Relaxed surfaces of NdOsB4 (Pbam)

Miller indices refer to the conventional cell with roughly a = 6.0 Å, b = 11.6 Å, c = 3.6 Å. A slab's termination, or an adsorbate's site, needn't be the most stable one. Unless it was free, the lattice is the bulk crystal's, which may come from another functional.

A (211) slab (80 B, 20 Nd and 20 Os atoms), relaxed in r2SCAN:
120
Lattice="9.4663 0 0 2.7893 11.9714 0 0 0 25.8468" pbc="T T F"
B 8.306 5.898 7.937
Nd 7.142 1.156 7.999
B 4.391 1.538 8.007
B 4.085 5.89 8.01
Nd 10.933 7.148 8.014
B 8.052 7.585 7.991
B 7.404 11.871 7.967
B 2.905 11.954 8.094
Os 2.495 0.426 8.221
Os 6.226 6.418 8.152
B 3.333 9.043 8.267
B 9.066 3.139 8.354
Nd 2.47 3.469 8.448
Nd 6.209 9.502 8.449
B 0.385 1.57 8.649
B 4.16 7.503 8.612
B 9.415 4.802 8.713
Os 11.015 10.13 8.674
B 3.766 10.658 8.672
Os 7.232 4.186 8.829
B 4.916 4.608 8.771
B 8.948 8.956 8.824
B 8.639 10.787 8.795
B 5.193 2.9 8.869
B 1.598 1.216 10.065
B 10.57 5.32 10.146
B 5.634 5.474 10.143
B 5.374 7.255 10.052
B 4.698 11.327 10.081
B 9.59 11.461 10.145
Os 3.341 6.047 10.235
B 6.364 2.672 10.345
B 10.112 8.63 10.262
Os 9.132 0.012 10.385
Nd 4.382 0.712 10.507
Nd 8.15 6.693 10.509
B 7.104 1.057 10.906
Nd 9.125 2.993 10.947
B 10.855 7.004 10.852
Nd 3.41 9.013 10.898
Os 8.114 9.684 10.87
Os 4.411 3.686 11.011
B 10.446 10.219 10.974
B 2.071 4.212 11.099
B 6.672 4.372 11.055
B 2.38 2.482 11.207
B 6.15 8.533 11.188
B 5.837 10.365 11.199
B 2.602 6.78 12.305
B 11.397 10.862 12.338
B 8.296 0.725 12.352
B 2.91 5.046 12.356
B 7.772 4.847 12.539
Os 10.047 5.593 12.512
B 6.787 10.998 12.534
B 3.573 2.263 12.631
B 7.333 8.21 12.59
Os 9.124 11.527 12.63
Nd 1.584 0.255 12.723
Nd 5.354 6.256 12.69
Nd 10.079 8.546 13.124
Nd 6.309 2.545 13.157
B 8.09 6.538 13.215
Os 5.329 9.246 13.217
B 4.33 0.591 13.257
Os 1.617 3.208 13.335
B 3.891 3.954 13.308
B 7.665 9.774 13.313
B 9.061 2.021 13.542
B 8.754 3.755 13.49
B 3.367 8.076 13.495
B 3.056 9.911 13.509
B 9.283 6.319 14.639
B 8.616 10.408 14.647
B 5.514 0.268 14.659
B 9.592 4.589 14.747
B 4.991 4.429 14.792
Os 7.252 5.115 14.836
Nd 2.538 5.808 14.9
B 4.56 7.744 14.941
B 4.006 10.553 14.873
Nd 11.042 11.76 14.949
B 0.808 1.797 14.994
Os 6.338 11.088 14.977
Nd 3.513 2.108 15.338
Nd 7.281 8.089 15.34
B 5.3 6.129 15.502
Os 2.531 8.789 15.462
B 1.551 0.171 15.585
Os 8.322 2.754 15.612
B 6.03 3.327 15.703
B 1.093 3.481 15.701
B 4.863 9.311 15.702
B 6.29 1.546 15.795
B 10.065 7.585 15.781
B 9.754 9.445 15.765
Os 4.431 4.615 17.018
B 6.47 5.901 16.978
B 5.505 11.816 17.023
B 2.248 3.999 17.134
B 6.747 4.193 17.076
B 5.813 9.985 17.052
B 7.503 1.298 17.235
B 1.812 7.231 17.197
B 10.687 10.115 17.174
Os 3.438 10.643 17.172
Nd 9.193 5.332 17.399
Nd 8.243 11.271 17.397
B 2.597 5.662 17.493
Os 9.168 8.375 17.625
B 11.12 11.73 17.579
Os 5.437 2.383 17.695
Nd 0.731 1.653 17.833
B 7.579 2.911 17.836
B 7.272 7.263 17.84
Nd 4.522 7.645 17.848
B 2.081 8.819 17.753
B 3.611 1.216 17.855
B 3.357 2.903 17.91
B 7.049 8.902 17.88

A (041) slab (80 B, 20 Nd and 20 Os atoms), relaxed in r2SCAN:
120
Lattice="6.0665 0 0 0 18.6849 0 0 0 25.8653" pbc="T T F"
B 0.057 3.562 8.003
B 4.457 3.559 7.98
Nd 5.3 6.235 7.961
B 2.977 12.905 8.003
B 4.643 12.901 7.98
Nd 3.8 15.577 7.961
B 3.733 8.451 8.09
B 5.367 17.794 8.09
Os 5.311 1.543 8.217
Os 3.789 10.885 8.217
B 0.811 8.39 8.318
B 2.222 17.733 8.318
Nd 2.271 1.997 8.473
Nd 0.762 11.339 8.473
Os 2.207 6.84 8.718
B 5.247 8.946 8.652
B 2.334 9.105 8.678
Os 0.826 16.183 8.718
B 3.853 18.289 8.652
B 0.699 18.448 8.678
B 3.192 4.6 8.807
B 5.908 13.943 8.807
B 1.331 4.617 8.867
B 1.702 13.96 8.867
B 4.321 0.764 10.031
B 4.779 10.106 10.031
B 0.164 0.813 10.097
B 2.869 10.156 10.097
B 3.714 5.643 10.158
B 5.386 14.985 10.158
B 0.842 5.734 10.305
B 2.191 15.077 10.305
Os 3.852 8.033 10.389
Os 5.247 17.375 10.389
Nd 5.309 3.458 10.505
Nd 3.79 12.8 10.505
Os 2.197 3.902 10.893
B 5.219 6.189 10.879
Nd 0.759 8.499 10.926
Os 0.836 13.245 10.893
B 3.881 15.531 10.879
Nd 2.274 17.841 10.926
B 2.363 6.299 11
B 0.67 15.641 11
B 1.317 1.785 11.236
B 3.183 1.762 11.191
B 1.716 11.128 11.236
B 5.917 11.104 11.191
B 4.75 7.309 12.322
B 4.349 16.651 12.322
B 2.87 7.346 12.359
B 0.163 16.689 12.359
B 3.697 2.798 12.525
B 5.403 12.14 12.525
B 0.871 2.918 12.631
Os 3.868 5.207 12.63
B 2.162 12.261 12.631
Os 5.232 14.549 12.63
Nd 5.298 0.623 12.724
Nd 3.802 9.965 12.724
Nd 0.768 5.658 13.141
Nd 2.265 15.001 13.141
Os 2.199 1.074 13.236
B 5.196 3.363 13.235
Os 0.834 10.417 13.236
B 3.904 12.705 13.235
B 2.37 3.483 13.34
B 0.663 12.825 13.34
B 1.717 8.315 13.543
B 5.904 8.277 13.506
B 3.196 17.62 13.506
B 1.316 17.657 13.543
B 4.749 4.496 14.63
B 4.35 13.838 14.63
B 2.883 4.519 14.674
B 0.15 13.862 14.674
Nd 3.792 7.125 14.939
B 5.397 9.325 14.865
Nd 5.308 16.467 14.939
B 3.703 18.667 14.865
B 0.847 0.092 14.987
Os 3.869 2.379 14.972
B 2.186 9.435 14.987
Os 5.231 11.721 14.972
Nd 0.757 2.823 15.36
Nd 2.276 12.166 15.36
Os 0.819 7.591 15.476
Os 2.214 16.933 15.476
B 5.224 0.547 15.561
B 3.875 9.889 15.561
B 2.352 0.638 15.708
B 0.681 9.981 15.708
B 1.745 5.517 15.835
B 5.902 5.468 15.768
B 3.197 14.81 15.768
B 1.288 14.86 15.835
B 4.735 1.664 16.998
B 4.364 11.006 16.998
B 2.874 1.681 17.059
Os 5.241 8.783 17.148
B 0.159 11.023 17.059
Os 3.859 18.126 17.148
B 5.367 6.518 17.187
B 2.214 6.677 17.213
B 3.733 15.861 17.187
B 0.82 16.02 17.213
Nd 3.795 4.284 17.393
Nd 5.305 13.627 17.393
B 3.844 7.233 17.547
B 5.255 16.575 17.547
Os 0.756 4.738 17.648
Os 2.278 14.081 17.648
B 0.7 7.172 17.775
B 2.334 16.515 17.775
Nd 0.766 0.046 17.904
B 1.61 2.722 17.885
B 6.01 2.719 17.862
Nd 2.267 9.389 17.904
B 1.424 12.065 17.885
B 3.09 12.061 17.862

A (010) slab (16 B, 4 Nd and 4 Os atoms), relaxed in r2SCAN:
24
Lattice="3.6335 0 0 0 6.0665 0 0 0 25.8124" pbc="T T F"
B 1.817 1.273 7.916
B 1.817 2.997 7.95
Nd 0 5.309 8.073
Os 0 2.221 8.843
B 1.817 3.769 9.472
B 1.817 0.85 9.664
B 1.817 5.251 10.328
B 1.817 2.391 10.533
Os 0 3.875 11.021
Nd 0 0.791 11.738
B 1.817 4.765 12.13
B 1.817 2.906 12.198
B 1.817 5.94 13.615
B 1.817 1.731 13.683
Nd 0 3.824 14.075
Os 0 0.842 14.791
B 1.817 5.424 15.28
B 1.817 2.218 15.485
B 1.817 3.883 16.148
B 1.817 0.735 16.34
Os 0 5.255 16.97
Nd 0 2.276 17.739
B 1.817 4.307 17.897
B 1.817 6.031 17.863

A (110) slab (32 B, 8 Nd and 8 Os atoms), relaxed in r2SCAN:
48
Lattice="3.6335 0 0 0 13.2172 0 0 0 26.0339" pbc="T T F"
Nd 0 7.582 7.716
B 1.817 5.517 7.915
B 1.817 3.838 8.33
B 1.817 9.398 8.728
Nd 0 1.522 8.985
Os 0 4.795 9.018
B 1.817 12.688 9.286
B 1.817 10.984 9.356
B 1.817 6.307 9.526
B 1.817 8.08 9.844
B 1.817 3.373 9.972
Os 0 9.506 10.122
Os 0 12.064 10.581
B 1.817 4.967 10.693
B 1.817 0.285 10.833
B 1.817 2.117 11.149
B 1.817 10.635 11.16
Os 0 3.604 11.49
B 1.817 8.913 11.525
Nd 0 6.8 11.552
B 1.817 12.108 12.096
B 1.817 4.841 12.423
Nd 0 0.865 12.843
B 1.817 3.034 12.8
B 1.817 8.104 13.234
Nd 0 10.273 13.191
B 1.817 6.296 13.611
B 1.817 12.247 13.938
B 1.817 2.225 14.509
Nd 0 4.337 14.482
Os 0 7.534 14.544
B 1.817 0.503 14.874
B 1.817 9.021 14.885
B 1.817 10.852 15.201
B 1.817 6.171 15.341
Os 0 12.291 15.453
Os 0 1.632 15.912
B 1.817 7.765 16.062
B 1.817 3.058 16.19
B 1.817 4.831 16.508
B 1.817 0.154 16.678
B 1.817 11.667 16.747
Os 0 6.342 17.016
Nd 0 9.616 17.049
B 1.817 1.74 17.305
B 1.817 7.3 17.704
B 1.817 5.621 18.118
Nd 0 3.556 18.318
